Relaxed structures from a DFT study of Cu(acac)2 adsorbed on Al-terminated θ-CuAl2(001) precovered with 5.5 CH3 per nm²

They can include metastable forms and reference structures, such as a clean host or a free molecule. Learned potentials proposed many of the starting structures, and made any amorphous part.

A slab (Al80C10Cu30H30), relaxed in rev-vdW-DF2 with the first 60 atoms held:
150
Lattice="13.5152 0 0 0 13.5152 0 0 0 25" pbc="T T F"
Al 2.275 0.068 6
Al 5.474 0.428 6
Al 13.447 2.275 6
Al 3.131 2.635 6
Al 7.681 2.771 6
Al 10.88 3.131 6
Al 5.338 4.978 6
Al 8.537 5.338 6
Al 13.087 5.474 6
Al 2.771 5.834 6
Al 10.744 7.681 6
Al 0.428 8.041 6
Al 4.978 8.177 6
Al 8.177 8.537 6
Al 2.635 10.384 6
Al 5.834 10.744 6
Al 10.384 10.88 6
Al 0.068 11.24 6
Al 8.041 13.087 6
Al 11.24 13.447 6
Cu 0 0 7.218
Cu 9.461 1.352 7.218
Cu 5.406 2.703 7.218
Cu 1.352 4.055 7.218
Cu 10.812 5.406 7.218
Cu 6.758 6.758 7.218
Cu 2.703 8.109 7.218
Cu 12.164 9.461 7.218
Cu 8.109 10.812 7.218
Cu 4.055 12.164 7.218
Al 3.987 0.924 8.435
Al 7.186 1.284 8.435
Al 11.736 1.419 8.435
Al 1.419 1.779 8.435
Al 9.393 3.627 8.435
Al 12.591 3.987 8.435
Al 3.627 4.122 8.435
Al 6.826 4.482 8.435
Al 1.284 6.33 8.435
Al 4.482 6.69 8.435
Al 9.033 6.826 8.435
Al 12.232 7.186 8.435
Al 6.69 9.033 8.435
Al 9.889 9.393 8.435
Al 0.924 9.529 8.435
Al 4.122 9.889 8.435
Al 12.096 11.736 8.435
Al 1.779 12.096 8.435
Al 6.33 12.232 8.435
Al 9.529 12.591 8.435
Cu 0 0 9.653
Cu 9.461 1.352 9.653
Cu 5.406 2.703 9.653
Cu 1.352 4.055 9.653
Cu 10.812 5.406 9.653
Cu 6.758 6.758 9.653
Cu 2.703 8.109 9.653
Cu 12.164 9.461 9.653
Cu 8.109 10.812 9.653
Cu 4.055 12.164 9.653
Al 13.398 2.325 10.725
Al 2.279 0.075 10.796
Al 5.537 0.398 10.835
Al 3.14 2.659 10.823
Al 10.844 3.15 10.846
Al 8.518 5.278 10.848
Al 0.41 8.032 10.807
Al 4.998 8.191 10.751
Al 8.18 8.541 10.845
Al 2.59 10.372 10.776
Al 5.852 10.742 10.828
Al 10.389 10.875 10.805
Al 0.07 11.204 10.781
Al 11.242 13.427 10.818
Al 7.692 2.769 10.902
Al 5.311 4.984 10.892
Al 13.071 5.448 10.856
Al 2.815 5.835 10.88
Al 10.795 7.65 10.885
Al 8.052 13.08 10.887
Cu 9.517 1.351 12.145
Cu 5.384 2.669 12.118
Cu 1.403 4.077 12.131
Cu 6.741 6.758 12.104
Cu 2.647 8.106 12.078
Cu 12.221 9.402 12.149
Cu 4.066 12.095 12.121
Cu 0.019 13.458 12.09
Cu 10.864 5.355 12.208
Cu 8.04 10.805 12.207
Al 11.949 1.582 12.946
Al 1.023 6.429 12.943
Al 4.265 9.726 12.906
Al 3.854 0.824 12.988
Al 1.356 1.753 13.03
Al 9.076 6.897 12.975
Al 9.903 9.389 13.042
Al 1.7 11.839 12.996
Al 7.204 1.199 13.079
Al 6.812 4.449 13.111
Al 12.166 11.667 13.127
Al 9.688 12.521 13.069
Al 4.538 6.941 13.245
Al 3.466 3.502 13.52
Al 0.861 9.248 13.537
Al 10.055 3.394 13.556
Al 12.833 4.192 13.57
Al 11.955 7.277 13.589
Al 6.938 8.825 13.554
Al 6.081 11.591 13.574
C 7.093 0.948 15.043
C 7.132 4.691 15.059
C 4.037 6.836 15.177
H 8.13 5.085 15.298
H 3.103 6.274 15.326
H 7.667 0.097 15.435
H 6.068 0.9 15.435
H 7.558 1.863 15.44
H 6.407 5.462 15.357
C 3.596 3.589 15.505
C 13.24 4.36 15.528
C 11.544 7.415 15.547
H 3.839 7.878 15.476
C 7.268 8.601 15.521
C 1.014 9.15 15.531
C 10.014 3.326 15.553
C 5.787 11.636 15.552
H 6.953 3.796 15.669
H 0.569 5.041 15.718
H 7.76 7.641 15.746
H 10.695 6.77 15.825
H 11.282 8.448 15.825
H 1.933 9.68 15.834
H 5.259 10.715 15.842
H 5.148 12.487 15.829
H 3.701 2.553 15.867
H 10.856 2.704 15.892
H 0.008 3.362 15.905
H 4.466 4.157 15.855
H 4.795 6.428 15.857
H 1.063 8.126 15.929
H 7.91 9.407 15.911
H 9.092 2.888 15.953
H 2.691 4.016 15.962
H 10.136 4.326 15.995
H 0.162 9.663 16.005
H 12.383 4.71 16.118
H 6.318 8.629 16.078
H 6.714 11.69 16.14
H 12.412 7.114 16.151
